Relaxed crystal structures

Ag2PbO2 (C2/c), relaxed in r2SCAN:
{"group": "C2/c", "cell": {"a": 8.671, "b": 8.912, "c": 6.09, "beta": 131.19}, "sites": [["Ag", "4a", 0, 0, 0], ["Ag", "4c", 0.25, 0.25, 0], ["Pb", "4e", 0, 0.3812, 0.25], ["O", "8f", 0.3082, 0.0555, 0.2376]]}

Ag2PbSiS4 (Ama2), relaxed in r2SCAN:
{"group": "Ama2", "cell": {"a": 10.112, "b": 10.293, "c": 6.787}, "sites": [["Pb", "4a", 0, 0, 0], ["Ag", "8c", 0.1011, 0.1181, 0.4829], ["Si", "4b", 0.25, 0.2978, 1.0309], ["S", "8c", 0.0769, 0.3015, 0.212], ["S", "4b", 0.25, 0.1222, 0.8666], ["S", "4b", 0.25, 0.4534, 0.8245]]}

AgPbTeI (P3m1), relaxed in r2SCAN:
{"group": "P3m1", "cell": {"a": 4.663, "c": 7.537}, "sites": [["Pb", "1a", 0, 0, 0], ["Te", "1c", "2/3", "1/3", 0.7597], ["I", "1b", "1/3", "2/3", 0.2603], ["Ag", "1b", "1/3", "2/3", 0.649]]}

AgPbSeI (P3m1), relaxed in r2SCAN:
{"group": "P3m1", "cell": {"a": 4.458, "c": 7.477}, "sites": [["Pb", "1a", 0, 0, 0], ["Se", "1c", "2/3", "1/3", 0.7791], ["I", "1b", "1/3", "2/3", 0.2792], ["Ag", "1b", "1/3", "2/3", 0.6668]]}

AgPbSI (P3m1), relaxed in r2SCAN:
{"group": "P3m1", "cell": {"a": 4.332, "c": 7.43}, "sites": [["Pb", "1a", 0, 0, 0], ["S", "1c", "2/3", "1/3", 0.7882], ["I", "1b", "1/3", "2/3", 0.2899], ["Ag", "1b", "1/3", "2/3", 0.68]]}

AgPbSeBr (P3m1), relaxed in r2SCAN:
{"group": "P3m1", "cell": {"a": 4.409, "c": 7.148}, "sites": [["Pb", "1a", 0, 0, 0], ["Se", "1c", "2/3", "1/3", 0.7651], ["Br", "1b", "1/3", "2/3", 0.2575], ["Ag", "1b", "1/3", "2/3", 0.644]]}

Ag2PbSeI2 (R3m), relaxed in r2SCAN:
{"group": "R3m", "cell": {"a": 4.507, "c": 33.974}, "sites": [["Pb", "3a", 0, 0, 0], ["I", "3a", 0, 0, 0.728], ["Ag", "3a", 0, 0, 0.8114], ["I", "3a", 0, 0, 0.51], ["Ag", "3a", 0, 0, 0.5946], ["Se", "3a", 0, 0, 0.286]]}

AgPbSeI (P3m1), relaxed in r2SCAN:
{"group": "P3m1", "cell": {"a": 4.449, "c": 7.833}, "sites": [["Pb", "1a", 0, 0, 0], ["Se", "1b", "1/3", "2/3", 0.1709], ["Ag", "1b", "1/3", "2/3", 0.4984], ["I", "1c", "2/3", "1/3", 0.6685]]}

AgPb2SeI3 (P3m1), relaxed in PBE0:
{"group": "P3m1", "cell": {"a": 4.532, "c": 15.055}, "sites": [["Pb", "1a", 0, 0, 0], ["I", "1b", "1/3", "2/3", 0.1295], ["I", "1c", "2/3", "1/3", 0.3815], ["Pb", "1a", 0, 0, 0.5058], ["I", "1b", "1/3", "2/3", 0.6344], ["Ag", "1b", "1/3", "2/3", 0.8438], ["Se", "1c", "2/3", "1/3", 0.8844]]}

Ag3PbSeI3 (R3m), relaxed in r2SCAN:
{"group": "R3m", "cell": {"a": 4.492, "c": 45.34}, "sites": [["Pb", "3a", 0, 0, 0], ["I", "3a", 0, 0, 0.7104], ["I", "3a", 0, 0, 0.1213], ["Ag", "3a", 0, 0, 0.4824], ["Ag", "3a", 0, 0, 0.1842], ["I", "3a", 0, 0, 0.5469], ["Ag", "3a", 0, 0, 0.6149], ["Se", "3a", 0, 0, 0.2944]]}

Ag3PbSI3 (R3m), relaxed in r2SCAN:
{"group": "R3m", "cell": {"a": 4.413, "c": 45.339}, "sites": [["Pb", "3a", 0, 0, 0], ["I", "3a", 0, 0, 0.7115], ["I", "3a", 0, 0, 0.1229], ["Ag", "3a", 0, 0, 0.4855], ["Ag", "3a", 0, 0, 0.1861], ["I", "3a", 0, 0, 0.5502], ["Ag", "3a", 0, 0, 0.618], ["S", "3a", 0, 0, 0.2964]]}

Ag2PbSeI2 (R3m), relaxed in r2SCAN:
{"group": "R3m", "cell": {"a": 4.485, "c": 67.388}, "sites": [["Pb", "3a", 0, 0, 0], ["I", "3a", 0, 0, 0.6965], ["Ag", "3a", 0, 0, 0.7414], ["Se", "3a", 0, 0, 0.4178], ["Pb", "3a", 0, 0, 0.1102], ["I", "3a", 0, 0, 0.8067], ["I", "3a", 0, 0, 0.1909], ["Ag", "3a", 0, 0, 0.5426], ["Ag", "3a", 0, 0, 0.233], ["I", "3a", 0, 0, 0.5864], ["Ag", "3a", 0, 0, 0.6314], ["Se", "3a", 0, 0, 0.3076]]}

Ag4PbSeI4 (P3m1), relaxed in r2SCAN:
{"group": "P3m1", "cell": {"a": 4.533, "c": 18.723}, "sites": [["Pb", "1a", 0, 0, 0], ["I", "1b", "1/3", "2/3", 0.1065], ["Ag", "1b", "1/3", "2/3", 0.264], ["I", "1c", "2/3", "1/3", 0.3139], ["I", "1a", 0, 0, 0.4929], ["Ag", "1b", "1/3", "2/3", 0.5559], ["Ag", "1a", 0, 0, 0.6441], ["I", "1b", "1/3", "2/3", 0.7142], ["Ag", "1b", "1/3", "2/3", 0.8758], ["Se", "1c", "2/3", "1/3", 0.909]]}

Ag4PbSI4 (P3m1), relaxed in PBE0:
{"group": "P3m1", "cell": {"a": 4.508, "c": 19.125}, "sites": [["Pb", "1a", 0, 0, 0], ["I", "1b", "1/3", "2/3", 0.1097], ["Ag", "1b", "1/3", "2/3", 0.2579], ["I", "1c", "2/3", "1/3", 0.3166], ["Ag", "1c", "2/3", "1/3", 0.4648], ["I", "1a", 0, 0, 0.5239], ["Ag", "1a", 0, 0, 0.6722], ["I", "1b", "1/3", "2/3", 0.7311], ["Ag", "1b", "1/3", "2/3", 0.8807], ["S", "1c", "2/3", "1/3", 0.9252]]}

Ag4PbSI4 (P3m1), relaxed in r2SCAN:
{"group": "P3m1", "cell": {"a": 4.486, "c": 19.056}, "sites": [["Pb", "1a", 0, 0, 0], ["I", "1b", "1/3", "2/3", 0.1113], ["Ag", "1b", "1/3", "2/3", 0.2588], ["I", "1c", "2/3", "1/3", 0.3182], ["Ag", "1c", "2/3", "1/3", 0.4659], ["I", "1a", 0, 0, 0.5256], ["Ag", "1a", 0, 0, 0.6734], ["I", "1b", "1/3", "2/3", 0.7328], ["Ag", "1b", "1/3", "2/3", 0.883], ["S", "1c", "2/3", "1/3", 0.9236]]}

Ag4PbSI4 (P3m1), relaxed in r2SCAN:
{"group": "P3m1", "cell": {"a": 4.508, "c": 19.292}, "sites": [["Pb", "1a", 0, 0, 0], ["S", "1b", "1/3", "2/3", 0.056], ["Ag", "1b", "1/3", "2/3", 0.1844], ["I", "1c", "2/3", "1/3", 0.2476], ["Ag", "1c", "2/3", "1/3", 0.3917], ["I", "1a", 0, 0, 0.4521], ["Ag", "1a", 0, 0, 0.5963], ["I", "1b", "1/3", "2/3", 0.6567], ["Ag", "1b", "1/3", "2/3", 0.8008], ["I", "1c", "2/3", "1/3", 0.863]]}

Ag4PbSI4 (P63mc), relaxed in r2SCAN:
{"group": "P6_3mc", "cell": {"a": 4.506, "c": 38.599}, "sites": [["Pb", "2a", 0, 0, 0], ["S", "2b", "1/3", "2/3", 0.028], ["Ag", "2b", "1/3", "2/3", 0.0923], ["I", "2b", "1/3", "2/3", 0.6238], ["Ag", "2b", "1/3", "2/3", 0.6958], ["I", "2b", "1/3", "2/3", 0.226], ["Ag", "2b", "1/3", "2/3", 0.2981], ["I", "2b", "1/3", "2/3", 0.8283], ["Ag", "2b", "1/3", "2/3", 0.9003], ["I", "2b", "1/3", "2/3", 0.4315]]}
